Relaxed structures from a DFT study of Ag on Zn's site next to S on O's site in ZnO (P63mc)

They can include metastable forms, forms that only their symmetry keeps from distorting, and reference structures, such as a clean host or a free molecule. Many lattices were held, and may come from another functional. Learned potentials proposed many of the starting structures, and made any amorphous part.

A supercell with the defect (1 Ag, 69 O, 1 S and 69 Zn atoms, charge +3), relaxed in r2SCAN:
140
Lattice="0 11.2078 -5.2115 8.0885 -8.4059 -5.2115 -8.0885 -8.4059 -5.2115" pbc="T T T"
O 0.011 -9.362 -13.629
O -0.037 -3.67 -13.619
Zn -0.136 -7.55 -12.974
Zn -3.206 -1.884 -13.018
Zn -0.008 -1.785 -12.956
Zn 3.245 -1.82 -12.989
Zn -1.626 -4.635 -12.948
Zn 1.598 -4.449 -12.919
O 3.183 -7.469 -11.152
O -4.6 0.732 -11.182
O -0.001 -13.014 -11.08
O -1.589 -10.246 -11.055
O 0.018 -7.475 -11.071
O -3.129 -1.975 -11.054
O 4.884 0.946 -11.058
O 1.621 -10.28 -11.037
O -3.234 -7.456 -11.022
O -1.574 -4.704 -11.006
O 1.603 -4.659 -11.016
O 0.028 -1.875 -11.002
O 3.236 -1.848 -11.024
O -1.56 0.915 -11.037
O 1.632 0.918 -11.047
Zn -3.211 1.839 -10.464
Zn -1.633 -12.088 -10.41
Zn 1.617 -12.129 -10.384
Zn 0.022 -9.34 -10.394
Zn -1.602 -6.563 -10.386
Zn 1.616 -6.529 -10.419
Zn -3.204 -3.808 -10.385
Zn 3.23 -3.711 -10.406
Zn -4.696 -1.044 -10.41
Zn -1.59 -0.934 -10.393
Zn 1.619 -0.924 -10.368
Zn 4.845 -0.919 -10.407
Zn 0.027 1.869 -10.419
Zn 3.205 1.865 -10.428
Zn -0.227 -14.745 -10.331
Zn -0.011 -3.718 -10.343
Zn 6.151 2.123 -10.276
S -7.295 2.37 -10.1
O -6.55 2.056 -8.693
O -3.158 -9.309 -8.482
O 3.242 -9.325 -8.455
O 1.615 -6.537 -8.462
O 4.821 -6.525 -8.49
O -6.472 -3.733 -8.474
O 6.479 -3.739 -8.482
O -4.871 -0.949 -8.465
O -3.245 1.888 -8.484
O 3.237 1.856 -8.458
O 1.627 4.625 -8.456
O 4.869 4.651 -8.466
O -1.616 -12.126 -8.447
O 1.621 -12.136 -8.423
O 0.027 -9.332 -8.439
O -4.876 -6.561 -8.389
O -1.608 -6.541 -8.427
O -3.257 -3.764 -8.418
O -0.009 -3.726 -8.373
O 3.233 -3.729 -8.443
O -1.626 -0.939 -8.402
O 1.606 -0.932 -8.385
O 4.871 -0.927 -8.441
O 0.004 1.874 -8.442
O 6.431 1.874 -8.395
O -4.861 4.702 -8.423
O -1.622 4.668 -8.446
Zn -4.699 -10.323 -7.909
Zn -4.768 0.89 -7.885
Zn -1.613 0.953 -7.851
Zn 1.661 6.481 -7.908
Zn -1.58 -10.261 -7.792
Zn 1.635 -10.264 -7.808
Zn 4.844 -10.259 -7.83
Zn -3.218 -7.471 -7.815
Zn 0.01 -7.473 -7.811
Zn 3.222 -7.464 -7.824
Zn -4.876 -4.68 -7.797
Zn -1.629 -4.687 -7.801
Zn 1.628 -4.681 -7.831
Zn 4.851 -4.668 -7.849
Zn -6.437 -1.904 -7.769
Zn -3.238 -1.899 -7.821
Zn -0.008 -1.864 -7.756
Zn 3.243 -1.869 -7.833
Zn 6.431 -1.912 -7.783
Zn 4.796 0.914 -7.763
Zn 1.611 0.951 -7.811
Zn -3.236 3.74 -7.831
Zn -0.006 3.734 -7.823
Zn 3.255 3.719 -7.828
Zn -1.634 6.534 -7.85
Ag 1.238 8.88 -6.145
O 3.235 -7.484 -5.851
O 6.413 -7.384 -5.889
O 4.876 -4.63 -5.879
O 3.274 -1.866 -5.853
O -1.641 0.975 -5.863
O -3.293 3.721 -5.866
O -1.675 6.489 -5.867
O 1.642 6.529 -5.883
O -3.247 -7.494 -5.839
O -0.003 -7.478 -5.84
O -4.895 -4.712 -5.823
O -1.66 -4.694 -5.822
O 1.632 -4.696 -5.848
O -3.281 -1.882 -5.85
O 1.616 0.963 -5.82
O -0.004 3.749 -5.837
O 3.263 3.713 -5.848
O -6.543 -7.624 -5.658
O -0.011 -1.868 -5.715
Zn -0.01 -3.821 -5.295
Zn 3.24 -3.737 -5.256
Zn -1.704 -0.886 -5.308
Zn 1.685 -0.91 -5.306
Zn -1.615 -6.569 -5.21
Zn 1.611 -6.564 -5.223
Zn -4.755 -6.521 -5.151
Zn 4.763 -6.451 -5.219
Zn -3.268 -3.743 -5.209
Zn -4.873 -0.912 -5.21
Zn 4.884 -0.922 -5.228
Zn -3.293 1.86 -5.248
Zn -0.018 1.876 -5.216
Zn 3.244 1.867 -5.172
Zn -1.678 4.585 -5.24
Zn 1.655 4.599 -5.23
Zn -0.061 6.99 -5.051
O 3.265 -3.79 -3.286
O 1.684 -0.971 -3.257
O -1.655 -0.888 -3.279
O 0.018 -3.773 -3.249
O -3.232 -3.715 -3.233
Zn -0.037 -1.861 -3.217
O 0.017 1.853 -3.209
Zn 1.611 0.882 -2.698
Zn -1.655 0.979 -2.657
Zn 0.003 3.744 -2.629
